Relaxed structures: P63/mmc Tb(0001) on Fm-3m InTe(100)

5 cells of Tb(0001) on 3 of InTe(100), with [1-100] along [001]; the film is strained by +2.3% and −1.6% in the plane and −0.2% along its normal. The learned potential PET-MAD placed the film on the substrate, for up to three pairs of terminations. DFT then relaxed up to 6 Å on each side of the interface, with the rest of the substrate held and the rest of the film rigid, and the same atoms of each slab alone.

The interface (In12Tb25Te12), relaxed in r2SCAN+rVV10:
49
Lattice="4.3823 4.3823 0 -8.7645 4.3823 0 0 0 38.4" pbc="T T F"
Te -4.385 4.377 7.553
Te -0.003 4.377 7.553
Te -4.385 8.76 7.553
In -2.194 2.183 7.837
In -6.577 6.565 7.837
In -2.194 6.565 7.837
In -4.381 4.377 10.665
In 0.001 4.377 10.665
In -4.381 8.759 10.665
Te -2.191 2.188 10.849
Te -6.574 6.57 10.849
Te -2.191 6.57 10.849
In -2.176 2.204 13.921
In 2.181 2.184 13.899
In -2.201 6.542 13.911
Te -4.385 8.751 14.046
Te -4.401 4.356 14.093
Te 0.023 4.398 14.154
In -4.386 8.754 16.919
In -4.4 4.357 16.974
In 0.005 4.363 17.033
Te -6.532 6.548 17.129
Te -2.192 2.164 17.22
Te -2.219 6.593 17.19
Tb -4.484 2.284 19.455
Tb 2.446 4.155 19.459
Tb -7.137 4.78 19.588
Tb -3.783 5.795 19.726
Tb -0.987 3.207 19.841
Tb -2.579 1.646 22.408
Tb 1.046 2.518 22.41
Tb -5.164 4.252 22.431
Tb -1.674 5.238 22.429
Tb -4.34 7.854 22.403
Tb -4.559 2.286 25.208
Tb -1.053 3.162 25.208
Tb 2.453 4.039 25.208
Tb -7.188 4.915 25.208
Tb -3.682 5.792 25.208
Tb -2.542 1.667 28.063
Tb 0.963 2.543 28.063
Tb -5.172 4.296 28.063
Tb -1.666 5.173 28.063
Tb -4.295 7.802 28.063
Tb -4.552 2.278 30.79
Tb -1.046 3.155 30.79
Tb 2.459 4.031 30.79
Tb -7.181 4.907 30.79
Tb -3.676 5.784 30.79

The strained slab of P63/mmc Tb(0001) alone (Tb25), relaxed in r2SCAN+rVV10:
25
Lattice="4.3823 4.3823 0 -8.7645 4.3823 0 0 0 25.6" pbc="T T F"
Tb -1.061 3.143 7.219
Tb 2.443 4.018 7.216
Tb -7.198 4.895 7.217
Tb -3.691 5.77 7.217
Tb -0.188 6.647 7.216
Tb -2.559 1.652 9.948
Tb -5.19 4.28 9.949
Tb -1.684 5.158 9.95
Tb -4.314 7.786 9.949
Tb 0.945 2.528 9.951
Tb -1.071 3.147 12.802
Tb 2.435 4.023 12.802
Tb -7.206 4.9 12.802
Tb -3.7 5.776 12.802
Tb -0.194 6.652 12.802
Tb -2.56 1.651 15.657
Tb 0.945 2.528 15.657
Tb -5.19 4.281 15.657
Tb -1.684 5.157 15.657
Tb -4.313 7.787 15.657
Tb -1.064 3.139 18.384
Tb 2.442 4.016 18.384
Tb -7.199 4.892 18.384
Tb -3.694 5.769 18.384
Tb -0.188 6.645 18.384
